Relaxed structures from a DFT study of perovskite SrTiO3 with 1 Si for Ti in 4 formula units; stress-free

They can include metastable forms, forms that only their symmetry keeps from distorting, and reference structures, such as a clean host or a free molecule. Many lattices were held, and may come from another functional. Learned potentials proposed many of the starting structures, and made any amorphous part.

A crystal, started in the perovskite structure (Sr4Ti3SiO12), relaxed in PBEsol with the lattice free:
{"group": "P4/m", "cell": {"a": 5.408, "c": 7.691}, "sites": [["O", "2g", 0, 0, 0.2519], ["O", "2h", 0.5, 0.5, 0.2624], ["O", "4j", 0.2229, 0.278, 0], ["O", "4k", 0.2564, 0.7358, 0.5], ["Si", "1d", 0.5, 0.5, 0.5], ["Sr", "4i", 0, 0.5, 0.2561], ["Ti", "1a", 0, 0, 0], ["Ti", "1b", 0, 0, 0.5], ["Ti", "1c", 0.5, 0.5, 0]]}

A crystal, started in the perovskite structure (Sr4Ti3SiO12), relaxed in r2SCAN+rVV10 with the lattice free:
{"group": "P4/m", "cell": {"a": 5.418, "c": 7.687}, "sites": [["O", "2g", 0, 0, 0.2521], ["O", "2h", 0.5, 0.5, 0.2632], ["O", "4j", 0.2306, 0.2703, 0], ["O", "4k", 0.2582, 0.7368, 0.5], ["Si", "1d", 0.5, 0.5, 0.5], ["Sr", "4i", 0, 0.5, 0.2557], ["Ti", "1a", 0, 0, 0], ["Ti", "1b", 0, 0, 0.5], ["Ti", "1c", 0.5, 0.5, 0]]}

A crystal, started in the perovskite structure (Sr4Ti3SiO12), relaxed in LDA with the lattice free:
{"group": "P4/m", "cell": {"a": 5.356, "c": 7.631}, "sites": [["O", "2g", 0, 0, 0.2517], ["O", "2h", 0.5, 0.5, 0.262], ["O", "4j", 0.2189, 0.282, 0], ["O", "4k", 0.2557, 0.7352, 0.5], ["Si", "1d", 0.5, 0.5, 0.5], ["Sr", "4i", 0, 0.5, 0.2562], ["Ti", "1a", 0, 0, 0], ["Ti", "1b", 0, 0, 0.5], ["Ti", "1c", 0.5, 0.5, 0]]}
